Relaxed structures: P-4m2 InGaAs2(100) [zincblende (110)] on P4/nmm LaOBr(001)

2 cells of InGaAs2(100) on 3 of LaOBr(001), with [010] along [100]; the film is strained by +4.8% and +0.4% in the plane and −1.8% along its normal. The learned potential PET-MAD placed the film on the substrate, for up to three pairs of terminations. DFT then relaxed up to 6 Å on each side of the interface, with the rest of the substrate held and the rest of the film rigid, and the same atoms of each slab alone.

The interface (24 As, 18 Br, 12 Ga, 12 In, 18 La and 18 O atoms), relaxed in r2SCAN+rVV10:
102
Lattice="4.1433 0 0 0 12.4299 0 0 0 60.48" pbc="T T F"
Br 2.07 0.003 7.553
Br 2.07 4.146 7.553
Br 2.07 8.29 7.553
La 0.003 2.072 9.141
La 0.003 6.215 9.141
La 0.003 10.358 9.141
O 0.007 0.002 10.338
O 2.076 2.072 10.335
O 0.007 4.145 10.338
O 2.076 6.216 10.335
O 0.007 8.289 10.338
O 2.076 10.359 10.335
La 2.073 0.003 11.538
La 2.073 4.146 11.538
La 2.073 8.289 11.538
Br 0 2.072 13.03
Br 0 6.215 13.03
Br 0 10.358 13.03
Br 2.072 0 15.055
Br 2.072 4.143 15.055
Br 2.072 8.287 15.055
La 0 2.072 16.549
La 0 6.215 16.549
La 0 10.358 16.549
O 0 0 17.743
O 2.072 2.072 17.743
O 0 4.143 17.743
O 2.072 6.215 17.743
O 0 8.287 17.743
O 2.072 10.358 17.743
La 2.072 0 18.937
La 2.072 4.143 18.937
La 2.072 8.287 18.937
Br 0 2.072 20.431
Br 0 6.215 20.431
Br 0 10.358 20.431
Br 2.072 0 22.456
Br 2.072 4.143 22.456
Br 2.072 8.287 22.456
La 0 2.038 23.896
La 0 6.247 23.919
La 0 10.366 24.03
O 0 4.143 25.009
O 2.072 2.032 25.082
O 2.072 6.257 25.115
O 0 8.304 25.231
O 2.072 10.36 25.243
O 0 12.421 25.204
La 2.072 4.118 26.203
La 2.072 0.053 26.401
La 2.072 8.268 26.402
Br 0 6.013 27.748
Br 0 2.248 27.767
Br 0 10.385 28.05
As 2.071 0.781 30.265
As 2.071 7.362 30.361
In 4.143 5.878 30.829
In 4.142 11.777 30.823
Ga 2.071 2.223 32.272
As 4.142 3.676 32.27
Ga 2.07 8.484 32.512
As 4.142 9.86 32.543
As 2.069 0.881 34.423
In 4.142 5.319 34.417
As 2.07 6.99 34.489
In 4.141 11.65 34.491
Ga 2.07 2.263 36.483
As 4.142 3.686 36.481
Ga 2.07 8.478 36.483
As 4.142 9.901 36.481
As 2.069 0.812 38.509
In 4.14 5.373 38.508
As 2.069 7.027 38.509
In 4.14 11.588 38.508
Ga 2.07 2.263 40.536
As 4.142 3.686 40.535
Ga 2.07 8.478 40.536
As 4.142 9.901 40.535
As 2.069 0.812 42.563
In 4.14 5.373 42.562
As 2.069 7.027 42.563
In 4.14 11.588 42.562
Ga 2.07 2.263 44.59
As 4.142 3.686 44.589
Ga 2.07 8.478 44.59
As 4.142 9.901 44.589
As 2.069 0.812 46.617
In 4.14 5.373 46.616
As 2.069 7.027 46.617
In 4.14 11.588 46.616
Ga 2.073 2.276 48.616
Ga 2.073 8.491 48.616
As 0.002 3.709 48.672
As 0.002 9.924 48.672
As 2.078 0.788 50.624
As 2.078 7.003 50.624
In 0.007 5.35 50.797
In 0.007 11.565 50.797
Ga 2.074 2.654 52.2
Ga 2.074 8.868 52.2
As 0.004 3.772 52.951
As 0.004 9.987 52.951

The strained slab of P-4m2 InGaAs2(100) [zincblende (110)] alone (24 As, 12 Ga and 12 In atoms), relaxed in r2SCAN+rVV10:
48
Lattice="4.1433 0 0 0 12.4299 0 0 0 35.84" pbc="T T F"
As 2.069 0.997 6.564
As 2.068 7.211 6.562
In 4.139 5.795 7.21
In 4.139 12.01 7.211
Ga 2.072 2.258 8.692
As 0 3.675 8.729
Ga 2.071 8.471 8.691
As 4.143 9.889 8.73
As 2.066 0.84 10.772
In 4.137 5.38 10.798
As 2.066 7.055 10.773
In 4.137 11.595 10.798
Ga 2.063 2.256 12.809
As 4.135 3.679 12.808
Ga 2.063 8.471 12.809
As 4.135 9.894 12.808
As 2.063 0.805 14.836
In 4.133 5.367 14.835
As 2.063 7.02 14.836
In 4.133 11.582 14.835
Ga 2.063 2.256 16.863
As 4.135 3.679 16.862
Ga 2.063 8.471 16.863
As 4.135 9.894 16.862
As 2.063 0.805 18.89
In 4.133 5.367 18.889
As 2.063 7.02 18.89
In 4.133 11.582 18.889
Ga 2.063 2.256 20.917
As 4.135 3.679 20.915
Ga 2.063 8.471 20.917
As 4.135 9.894 20.915
As 2.063 0.805 22.944
In 4.133 5.367 22.942
As 2.063 7.02 22.944
In 4.133 11.582 22.942
Ga 2.067 2.27 24.943
Ga 2.067 8.485 24.943
As 4.139 3.703 24.999
As 4.139 9.918 24.999
As 2.071 0.782 26.951
As 2.071 6.997 26.951
In 0.001 5.343 27.124
In 0.001 11.558 27.124
Ga 2.067 2.647 28.526
Ga 2.067 8.862 28.526
As 4.141 3.765 29.278
As 4.141 9.98 29.278

The interface (24 As, 18 Br, 12 Ga, 12 In, 18 La and 18 O atoms), relaxed in r2SCAN+rVV10:
102
Lattice="4.1433 0 0 0 12.4299 0 0 0 60.48" pbc="T T F"
Br 2.07 0.003 7.72
Br 2.07 4.146 7.72
Br 2.07 8.29 7.72
La 0.003 2.072 9.308
La 0.003 6.215 9.308
La 0.003 10.358 9.308
O 0.007 0.002 10.505
O 2.076 2.072 10.503
O 0.007 4.145 10.505
O 2.076 6.216 10.503
O 0.007 8.289 10.505
O 2.076 10.359 10.503
La 2.073 0.003 11.705
La 2.073 4.146 11.705
La 2.073 8.289 11.705
Br 0 2.072 13.197
Br 0 6.215 13.197
Br 0 10.358 13.197
Br 2.072 0 15.222
Br 2.072 4.143 15.222
Br 2.072 8.287 15.222
La 0 2.072 16.716
La 0 6.215 16.716
La 0 10.358 16.716
O 0 0 17.91
O 2.072 2.072 17.91
O 0 4.143 17.91
O 2.072 6.215 17.91
O 0 8.287 17.91
O 2.072 10.358 17.91
La 2.072 0 19.104
La 2.072 4.143 19.104
La 2.072 8.287 19.104
Br 0 2.072 20.598
Br 0 6.215 20.598
Br 0 10.358 20.598
Br 2.072 0 22.623
Br 2.072 4.143 22.623
Br 2.072 8.287 22.623
La 0 6.172 24.057
La 0 10.407 24.096
La 0.001 2.078 24.226
O 2.072 6.173 25.231
O 0.001 8.295 25.152
O 2.072 10.411 25.294
O 0 0.017 25.433
O 2.072 2.071 25.427
O 0 4.135 25.372
La 2.072 8.257 26.34
La 2.072 4.202 26.587
La 2.072 12.419 26.61
Br 0.001 6.427 27.888
Br 0.001 10.067 27.931
Br 0 2.14 28.242
As 2.073 4.9 30.135
As 2.073 11.676 30.2
Ga 0.001 10.436 30.733
Ga 0.001 3.796 30.832
In 2.074 6.763 32.078
As 0.002 8.454 32.233
In 2.072 0.599 32.418
As 0.001 2.169 32.593
As 2.071 5.204 34.298
Ga 4.142 9.853 34.357
As 2.07 11.272 34.385
Ga 4.142 3.781 34.452
In 2.068 0.589 36.401
As 4.141 2.243 36.402
In 2.068 6.804 36.401
As 4.141 8.458 36.402
Ga 4.141 3.694 38.429
As 2.07 5.117 38.428
Ga 4.141 9.909 38.429
As 2.07 11.332 38.428
In 2.068 0.589 40.455
As 4.141 2.243 40.456
In 2.068 6.804 40.455
As 4.141 8.458 40.456
Ga 4.141 3.694 42.483
As 2.07 5.117 42.481
Ga 4.141 9.909 42.483
As 2.07 11.332 42.481
In 2.068 0.589 44.508
As 4.141 2.243 44.51
In 2.068 6.804 44.508
As 4.141 8.458 44.51
Ga 4.141 3.694 46.537
As 2.07 5.117 46.535
Ga 4.141 9.909 46.537
As 2.07 11.332 46.535
In 2.072 0.604 48.544
In 2.072 6.818 48.544
As 0.001 2.277 48.573
As 0.001 8.492 48.573
As 2.078 5.11 50.611
As 2.078 11.325 50.611
Ga 0.007 3.695 50.651
Ga 0.007 9.91 50.651
In 2.074 1.017 52.129
In 2.074 7.232 52.129
As 0.004 2.433 52.778
As 0.004 8.648 52.778

The strained slab of P-4m2 InGaAs2(100) [zincblende (110)] alone (24 As, 12 Ga and 12 In atoms), relaxed in r2SCAN+rVV10:
48
Lattice="4.1433 0 0 0 12.4299 0 0 0 35.84" pbc="T T F"
As 2.063 5.205 6.566
As 2.064 11.421 6.565
Ga 4.135 4.1 7.332
Ga 4.136 10.315 7.331
In 2.064 0.566 8.719
In 2.063 6.782 8.718
As 4.136 2.213 8.89
As 4.135 8.428 8.89
As 2.062 5.139 10.838
As 2.062 11.354 10.838
Ga 4.134 3.709 10.903
Ga 4.134 9.924 10.902
In 2.059 0.593 12.899
As 4.131 2.246 12.9
In 2.059 6.808 12.899
As 4.131 8.461 12.9
Ga 4.132 3.697 14.927
As 2.061 5.12 14.926
Ga 4.132 9.912 14.927
As 2.061 11.335 14.926
In 2.059 0.593 16.953
As 4.131 2.246 16.954
In 2.059 6.808 16.953
As 4.131 8.461 16.954
Ga 4.132 3.697 18.981
As 2.061 5.12 18.979
Ga 4.132 9.912 18.981
As 2.061 11.335 18.979
In 2.059 0.593 21.006
As 4.131 2.246 21.008
In 2.059 6.808 21.006
As 4.131 8.461 21.008
Ga 4.132 3.697 23.035
As 2.061 5.12 23.033
Ga 4.132 9.912 23.035
As 2.061 11.335 23.033
In 2.062 0.607 25.042
In 2.062 6.822 25.042
As 4.135 2.281 25.071
As 4.135 8.496 25.071
Ga 4.141 3.698 27.149
As 2.069 5.113 27.109
Ga 4.141 9.913 27.149
As 2.069 11.328 27.109
In 2.064 1.021 28.627
In 2.064 7.236 28.627
As 4.138 2.436 29.276
As 4.138 8.651 29.276
